Relaxed structures from a DFT study of interstitial La at the 90° Shockley partial in Si (Fd-3m)

They can include metastable forms and reference structures, such as a clean host or a free molecule. Learned potentials proposed many of the starting structures, and made any amorphous part.

The defect in the dipole's cell (LaSi576, charge +1), relaxed in r2SCAN:
577
Lattice="18.8602 -18.9094 0.0129 21.0645 18.9094 -0.0214 0 0 15.3992" pbc="T T T"
Si 19.666 -16.147 0.036
Si 21.849 -15.344 0.031
Si 15.083 -12.982 0.026
Si 21.748 -12.988 0.021
Si 17.304 -12.194 0.026
Si 23.931 -12.161 0.016
Si 10.547 -9.862 0.023
Si 17.262 -9.832 0.019
Si 23.897 -9.82 0.009
Si 19.485 -9.051 0.016
Si 19.507 -6.692 0.014
Si 8.26 -5.887 0.012
Si 15.064 -5.896 0.008
Si 21.731 -5.904 0.01
Si 28.329 -5.934 0.018
Si 28.365 -3.589 0.029
Si 34.835 -3.636 -0.004
Si 8.188 -3.514 0.002
Si 15.159 -3.53 0.005
Si 21.817 -3.546 0.014
Si 3.691 -2.761 0.029
Si 17.429 -2.754 0.004
Si 24.044 -2.755 0.012
Si 17.73 -0.405 0.012
Si 36.795 -0.402 0.011
Si 20.254 2.75 0.002
Si 7.348 2.788 0.006
Si 13.746 2.897 0.015
Si 29.325 3.43 0.043
Si 22.503 3.545 0.003
Si 15.954 3.61 0.003
Si 36.252 3.568 0.023
Si 29.361 5.829 0.02
Si 16.016 5.946 0.002
Si 22.615 5.903 0.001
Si 31.608 6.648 0.008
Si 18.224 6.721 -0.006
Si 24.861 6.675 0.005
Si 24.893 9.042 0.002
Si 18.245 9.071 -0.011
Si 13.846 9.833 0.012
Si 27.129 9.823 0.013
Si 20.457 9.85 -0.004
Si 13.823 12.169 0.042
Si 20.426 12.204 -0.003
Si 27.105 12.199 0.002
Si 22.637 12.991 -0.001
Si 22.546 15.348 0.001
Si 18.128 16.141 -0.002
Si 3.402 -0.398 0.112
Si 1.158 0.406 0.082
Si 7.642 0.426 0.077
Si 34.607 0.439 0.144
Si 34.035 2.751 0.06
Si 30.579 -2.839 0.151
Si 13.35 0.615 0.263
Si 31.149 -0.608 0.672
Si 11.139 0.616 1.257
Si 33.324 -0.616 1.728
Si 11.717 -3.425 1.809
Si 10.582 2.867 1.762
Si 18.431 -12.986 1.948
Si 25.03 -12.961 1.926
Si 13.901 -12.25 1.948
Si 20.638 -12.197 1.943
Si 13.891 -9.859 1.937
Si 20.596 -9.842 1.936
Si 27.185 -9.823 1.905
Si 16.13 -9.061 1.945
Si 29.402 -9.1 1.92
Si 9.428 -9.039 1.947
Si 22.803 -9.044 1.935
Si 29.393 -6.781 1.925
Si 16.158 -6.685 1.945
Si 22.823 -6.694 1.931
Si 9.433 -6.637 1.934
Si 18.402 -5.907 1.94
Si 25.037 -5.913 1.923
Si 11.684 -5.824 1.873
Si 25.117 -3.562 1.924
Si 18.496 -3.543 1.942
Si 33.742 -2.902 1.92
Si 14.051 -2.7 1.91
Si 20.741 -2.749 1.933
Si 21.021 -0.398 1.918
Si 27.588 -0.432 1.884
Si 23.287 0.396 1.875
Si 23.609 2.743 1.919
Si 4.093 2.758 1.945
Si 16.965 2.759 1.934
Si 25.903 3.495 1.921
Si 6.241 3.607 1.912
Si 19.19 3.551 1.929
Si 12.715 3.73 1.92
Si 32.72 5.818 1.933
Si 19.296 5.907 1.92
Si 25.984 5.87 1.923
Si 12.737 6.037 1.927
Si 14.95 6.743 1.927
Si 21.521 6.698 1.926
Si 8.346 6.765 1.862
Si 28.266 9.028 1.938
Si 14.953 9.071 1.933
Si 21.556 9.057 1.924
Si 17.153 9.848 1.919
Si 23.783 9.841 1.927
Si 17.122 12.19 1.918
Si 23.761 12.205 1.926
Si 19.315 12.988 1.922
Si 25.985 13.001 1.93
Si 19.223 15.338 1.926
Si 21.41 16.14 1.925
Si 16.345 -16.144 1.959
Si 18.544 -15.341 1.957
Si 31.585 -6.016 2.006
Si 4.842 -3.542 1.956
Si 27.333 -2.788 1.951
Si 7.065 -2.711 1.963
Si 14.528 -0.372 2.01
Si 4.523 0.415 2.023
Si 16.743 0.405 1.96
Si 37.761 0.406 1.961
Si 30.38 2.655 2.027
Si 32.73 3.409 1.953
Si 28.247 6.63 1.958
Si 21.125 18.501 1.954
Si 31.567 -3.694 2.07
Si 6.823 -0.342 2.12
Si 29.783 0.352 2.288
Si 11.236 -0.344 3.464
Si 34.254 0.344 3.666
Si 9.476 3.68 3.698
Si 26.085 -9.075 3.836
Si 26.081 -6.748 3.844
Si 12.788 -6.631 3.829
Si 28.295 -6.047 3.843
Si 28.314 -3.742 3.849
Si 21.825 -3.552 3.847
Si 24.047 -2.76 3.839
Si 10.659 -2.65 3.758
Si 24.281 -0.407 3.823
Si 36.576 -0.415 3.803
Si 26.501 0.368 3.781
Si 33.993 2.709 3.833
Si 13.686 2.783 3.827
Si 22.517 3.543 3.847
Si 36.22 3.533 3.846
Si 22.626 5.906 3.848
Si 9.453 6.004 3.764
Si 18.209 6.687 3.845
Si 24.874 6.681 3.848
Si 11.644 6.769 3.848
Si 18.24 9.034 3.839
Si 24.91 9.056 3.849
Si 20.447 9.837 3.849
Si 20.419 12.192 3.847
Si 16.017 12.948 3.847
Si 22.627 12.98 3.849
Si 22.529 15.336 3.848
Si 18.105 16.146 3.84
Si 19.664 -16.147 3.881
Si 21.847 -15.342 3.878
Si 15.07 -13.01 3.866
Si 21.74 -12.993 3.867
Si 17.293 -12.213 3.868
Si 23.931 -12.197 3.86
Si 10.544 -9.864 3.869
Si 23.886 -9.855 3.855
Si 17.26 -9.849 3.863
Si 19.484 -9.062 3.86
Si 12.774 -9.029 3.852
Si 19.51 -6.702 3.857
Si 15.048 -5.868 3.867
Si 21.732 -5.907 3.853
Si 8.324 -5.81 3.871
Si 34.815 -3.622 3.86
Si 15.116 -3.491 3.872
Si 8.314 -3.395 3.861
Si 3.665 -2.772 3.872
Si 17.405 -2.739 3.868
Si 3.367 -0.409 3.882
Si 17.711 -0.39 3.924
Si 1.142 0.406 3.866
Si 13.431 0.426 3.901
Si 19.979 0.403 3.876
Si 26.979 2.697 3.876
Si 20.265 2.755 3.854
Si 7.305 2.888 3.863
Si 15.901 3.558 3.854
Si 29.353 5.828 3.913
Si 15.992 5.91 3.852
Si 31.604 6.647 3.862
Si 11.636 9.087 3.851
Si 13.854 9.811 3.866
Si 27.151 9.853 3.859
Si 13.839 12.131 3.891
Si 27.149 12.245 3.852
Si 30.448 -2.872 3.995
Si 29.313 3.433 3.97
Si 7.724 0.6 4.134
Si 29.884 -0.62 4.474
Si 9.921 0.608 5.133
Si 27.688 -0.627 5.517
Si 33.405 -0.425 5.647
Si 10.454 2.852 5.632
Si 11.706 -3.437 5.743
Si 27.259 -2.907 5.741
Si 33.691 -2.781 5.741
Si 37.733 0.394 5.715
Si 8.358 6.742 5.713
Si 17.129 12.141 5.747
Si 16.313 -16.155 5.795
Si 18.521 -15.357 5.8
Si 18.418 -12.998 5.796
Si 25.026 -12.949 5.798
Si 13.944 -12.203 5.789
Si 20.626 -12.21 5.792
Si 20.582 -9.855 5.788
Si 13.914 -9.829 5.775
Si 27.189 -9.836 5.755
Si 9.43 -9.054 5.8
Si 22.789 -9.066 5.779
Si 29.395 -9.075 5.785
Si 16.149 -9.047 5.785
Si 29.386 -6.755 5.787
Si 9.434 -6.652 5.794
Si 16.174 -6.681 5.78
Si 22.801 -6.72 5.778
Si 25.01 -5.952 5.767
Si 31.591 -6.009 5.817
Si 18.416 -5.905 5.781
Si 11.678 -5.834 5.769
Si 4.825 -3.558 5.787
Si 25.055 -3.616 5.763
Si 18.516 -3.546 5.778
Si 7.033 -2.714 5.777
Si 14.01 -2.694 5.821
Si 20.763 -2.75 5.774
Si 21.053 -0.401 5.789
Si 4.34 0.406 5.833
Si 16.579 0.412 5.846
Si 23.293 0.403 5.771
Si 4.09 2.769 5.79
Si 16.951 2.755 5.783
Si 23.596 2.752 5.78
Si 19.184 3.546 5.777
Si 25.871 3.522 5.784
Si 32.858 3.525 5.78
Si 6.245 3.626 5.805
Si 12.664 3.586 5.755
Si 12.705 5.929 5.759
Si 19.292 5.905 5.776
Si 25.973 5.888 5.783
Si 32.784 5.892 5.777
Si 14.916 6.696 5.779
Si 21.521 6.691 5.774
Si 28.23 6.657 5.815
Si 14.936 9.034 5.788
Si 28.259 9.043 5.793
Si 21.554 9.05 5.774
Si 17.147 9.805 5.764
Si 23.781 9.831 5.775
Si 23.753 12.196 5.772
Si 19.308 12.985 5.768
Si 25.975 12.988 5.775
Si 19.218 15.343 5.764
Si 21.41 16.144 5.771
Si 21.134 18.509 5.752
Si 31.568 -3.69 5.858
Si 6.544 -0.378 5.89
Si 14.259 -0.332 5.949
Si 30.63 2.693 5.868
Si 31.215 0.387 6.08
Si 9.823 -0.375 7.316
Si 34.613 0.462 7.386
Si 26.77 0.319 7.534
Si 34.828 -3.671 7.588
Si 10.409 -2.684 7.602
Si 24.44 -0.418 7.637
Si 9.469 3.674 7.59
Si 9.443 5.995 7.64
Si 19.651 -16.151 7.727
Si 21.838 -15.352 7.726
Si 15.082 -12.983 7.72
Si 21.739 -12.997 7.717
Si 17.302 -12.196 7.723
Si 23.922 -12.172 7.713
Si 10.552 -9.877 7.726
Si 17.262 -9.834 7.716
Si 23.885 -9.834 7.707
Si 12.785 -9.056 7.704
Si 19.486 -9.052 7.713
Si 26.09 -9.062 7.68
Si 12.811 -6.671 7.679
Si 19.509 -6.692 7.711
Si 26.094 -6.729 7.692
Si 28.301 -5.978 7.704
Si 8.26 -5.888 7.716
Si 15.065 -5.897 7.708
Si 21.734 -5.905 7.704
Si 28.309 -3.65 7.691
Si 8.188 -3.515 7.705
Si 15.16 -3.531 7.705
Si 21.827 -3.546 7.702
Si 3.687 -2.76 7.725
Si 17.43 -2.755 7.703
Si 24.057 -2.757 7.686
Si 17.729 -0.405 7.711
Si 36.762 -0.413 7.671
Si 1.11 0.398 7.738
Si 19.966 0.401 7.691
Si 27.026 2.681 7.668
Si 34.031 2.741 7.697
Si 7.346 2.787 7.706
Si 20.255 2.75 7.704
Si 13.746 2.898 7.718
Si 29.338 3.415 7.743
Si 22.505 3.545 7.704
Si 15.953 3.612 7.706
Si 36.245 3.567 7.708
Si 29.369 5.816 7.726
Si 16.015 5.947 7.707
Si 22.615 5.903 7.703
Si 31.618 6.627 7.715
Si 11.646 6.737 7.679
Si 18.223 6.72 7.703
Si 24.861 6.675 7.708
Si 24.893 9.042 7.705
Si 11.638 9.059 7.683
Si 18.245 9.068 7.704
Si 13.844 9.821 7.714
Si 27.129 9.822 7.718
Si 20.455 9.853 7.698
Si 13.821 12.153 7.729
Si 20.423 12.208 7.696
Si 27.105 12.199 7.706
Si 16.025 12.912 7.659
Si 22.633 12.994 7.698
Si 22.542 15.352 7.697
Si 18.11 16.133 7.69
Si 30.497 -2.903 7.779
Si 3.37 -0.4 7.789
Si 7.642 0.425 7.778
Si 13.348 0.617 7.965
Si 31.093 -0.692 8.191
Si 33.349 -0.6 8.907
Si 11.139 0.618 8.96
Si 11.717 -3.428 9.509
Si 33.707 -2.923 9.454
Si 10.582 2.87 9.463
Si 16.337 -16.131 9.65
Si 18.43 -12.985 9.646
Si 25.024 -12.966 9.625
Si 13.904 -12.261 9.647
Si 20.636 -12.199 9.641
Si 13.892 -9.868 9.635
Si 20.592 -9.844 9.635
Si 27.176 -9.83 9.603
Si 16.131 -9.065 9.644
Si 22.798 -9.05 9.633
Si 29.395 -9.109 9.62
Si 9.433 -9.05 9.649
Si 29.375 -6.792 9.617
Si 16.159 -6.688 9.643
Si 22.815 -6.701 9.629
Si 9.436 -6.644 9.635
Si 18.405 -5.908 9.637
Si 25.029 -5.926 9.618
Si 11.685 -5.828 9.573
Si 25.092 -3.573 9.614
Si 18.503 -3.544 9.639
Si 20.751 -2.752 9.626
Si 27.305 -2.816 9.618
Si 14.052 -2.701 9.61
Si 27.589 -0.464 9.584
Si 21.029 -0.401 9.608
Si 23.298 0.389 9.554
Si 37.747 0.422 9.622
Si 23.615 2.738 9.616
Si 4.082 2.757 9.641
Si 16.965 2.759 9.635
Si 25.911 3.485 9.612
Si 6.233 3.603 9.609
Si 19.19 3.551 9.631
Si 12.714 3.734 9.622
Si 32.735 5.764 9.634
Si 19.295 5.907 9.626
Si 25.989 5.862 9.621
Si 12.736 6.042 9.629
Si 14.949 6.747 9.631
Si 21.52 6.699 9.626
Si 8.342 6.759 9.561
Si 28.269 9.021 9.64
Si 14.952 9.077 9.638
Si 21.555 9.059 9.625
Si 23.781 9.845 9.626
Si 17.147 9.869 9.628
Si 17.111 12.219 9.623
Si 23.757 12.21 9.626
Si 19.311 12.997 9.622
Si 25.981 13.005 9.63
Si 19.219 15.347 9.621
Si 21.406 16.149 9.62
Si 21.11 18.509 9.632
Si 18.539 -15.341 9.654
Si 31.576 -6.042 9.698
Si 31.469 -3.723 9.722
Si 4.838 -3.538 9.654
Si 7.061 -2.709 9.661
Si 14.527 -0.373 9.709
Si 4.495 0.412 9.71
Si 16.742 0.404 9.659
Si 30.405 2.613 9.723
Si 32.765 3.331 9.655
Si 28.253 6.619 9.66
Si 6.805 -0.341 9.813
Si 29.795 0.297 9.965
Si 11.236 -0.343 11.164
La 32.328 -1.143 11.303
Si 9.474 3.685 11.398
Si 26.069 -9.099 11.537
Si 26.048 -6.78 11.546
Si 12.789 -6.637 11.528
Si 21.824 -3.553 11.548
Si 34.79 -3.501 11.516
Si 24.047 -2.764 11.542
Si 10.658 -2.65 11.456
Si 24.262 -0.41 11.515
Si 26.477 0.37 11.459
Si 13.687 2.785 11.526
Si 22.518 3.541 11.54
Si 22.627 5.905 11.544
Si 9.454 6.01 11.464
Si 18.206 6.696 11.548
Si 24.875 6.68 11.542
Si 11.646 6.779 11.55
Si 18.235 9.048 11.543
Si 24.911 9.057 11.545
Si 20.445 9.843 11.549
Si 20.415 12.199 11.546
Si 27.148 12.247 11.549
Si 16 13.033 11.541
Si 22.623 12.987 11.548
Si 22.525 15.344 11.546
Si 18.127 16.17 11.547
Si 19.655 -16.146 11.582
Si 21.84 -15.347 11.578
Si 15.089 -12.991 11.567
Si 21.734 -12.998 11.568
Si 17.308 -12.2 11.571
Si 23.924 -12.207 11.56
Si 10.55 -9.884 11.567
Si 23.873 -9.868 11.556
Si 17.267 -9.841 11.564
Si 19.489 -9.057 11.561
Si 12.776 -9.037 11.551
Si 19.512 -6.699 11.557
Si 28.264 -6.11 11.55
Si 15.048 -5.872 11.566
Si 21.733 -5.907 11.554
Si 8.323 -5.808 11.567
Si 28.133 -3.817 11.56
Si 15.119 -3.494 11.571
Si 8.312 -3.393 11.558
Si 3.662 -2.767 11.57
Si 17.409 -2.742 11.565
Si 3.351 -0.405 11.58
Si 17.713 -0.392 11.619
Si 36.787 -0.383 11.593
Si 1.122 0.406 11.566
Si 13.431 0.427 11.601
Si 19.982 0.399 11.568
Si 34.617 0.441 11.64
Si 26.981 2.692 11.573
Si 34.046 2.721 11.585
Si 20.267 2.75 11.551
Si 7.302 2.892 11.561
Si 15.901 3.559 11.554
Si 36.25 3.562 11.554
Si 29.362 5.805 11.611
Si 15.993 5.912 11.554
Si 31.616 6.615 11.56
Si 11.639 9.1 11.553
Si 13.856 9.831 11.569
Si 27.151 9.854 11.555
Si 13.842 12.16 11.595
Si 29.328 3.399 11.666
Si 30.236 -3.015 11.75
Si 7.715 0.602 11.828
Si 29.695 -0.636 12.309
Si 9.917 0.608 12.827
Si 27.546 -0.613 13.274
Si 10.452 2.853 13.33
Si 11.707 -3.437 13.441
Si 8.362 6.75 13.415
Si 17.114 12.193 13.444
Si 16.326 -16.142 13.509
Si 18.531 -15.347 13.512
Si 18.427 -12.991 13.501
Si 25.028 -12.944 13.499
Si 13.948 -12.207 13.491
Si 20.632 -12.206 13.496
Si 20.583 -9.852 13.49
Si 13.914 -9.832 13.477
Si 27.194 -9.826 13.458
Si 9.43 -9.055 13.49
Si 22.789 -9.065 13.482
Si 29.403 -9.059 13.49
Si 16.149 -9.048 13.486
Si 9.433 -6.652 13.487
Si 16.173 -6.681 13.481
Si 22.796 -6.721 13.483
Si 29.397 -6.733 13.499
Si 25.005 -5.957 13.476
Si 31.605 -5.974 13.524
Si 18.416 -5.906 13.482
Si 11.678 -5.835 13.466
Si 4.824 -3.555 13.486
Si 25.023 -3.621 13.489
Si 18.516 -3.547 13.479
Si 27.223 -2.913 13.494
Si 20.763 -2.752 13.477
Si 7.032 -2.711 13.475
Si 14.011 -2.695 13.519
Si 33.741 -2.727 13.531
Si 21.045 -0.402 13.486
Si 4.334 0.407 13.533
Si 16.582 0.41 13.543
Si 23.279 0.405 13.466
Si 37.838 0.43 13.498
Si 4.089 2.772 13.491
Si 16.952 2.752 13.481
Si 23.591 2.753 13.476
Si 19.185 3.544 13.472
Si 25.865 3.525 13.476
Si 32.873 3.507 13.512
Si 6.245 3.63 13.505
Si 12.663 3.588 13.453
Si 12.706 5.933 13.458
Si 19.293 5.903 13.471
Si 25.972 5.89 13.476
Si 32.787 5.881 13.492
Si 14.917 6.703 13.478
Si 21.522 6.69 13.47
Si 28.23 6.654 13.504
Si 14.937 9.045 13.488
Si 28.26 9.041 13.485
Si 21.555 9.051 13.47
Si 17.138 9.842 13.459
Si 23.781 9.832 13.471
Si 23.753 12.197 13.469
Si 19.311 12.991 13.471
Si 25.975 12.99 13.472
Si 19.224 15.344 13.469
Si 21.417 16.148 13.478
Si 21.2 18.517 13.51
Si 31.578 -3.635 13.59
Si 6.54 -0.375 13.588
Si 14.262 -0.334 13.647
Si 33.642 -0.272 13.649
Si 30.635 2.676 13.586
Si 31.245 0.368 13.888
Si 9.823 -0.374 15.01
Si 10.409 -2.683 15.299
Si 24.396 -0.411 15.349
Si 26.698 0.351 15.282
Si 9.471 3.675 15.289
Si 9.445 5.998 15.341
Si 12.783 -9.053 15.402
Si 26.104 -9.04 15.384
Si 12.81 -6.668 15.378
Si 26.116 -6.701 15.397
Si 19.966 0.401 15.392
Si 27.009 2.704 15.37
Si 11.649 6.74 15.379
Si 11.643 9.062 15.385
Si 16.022 12.938 15.376
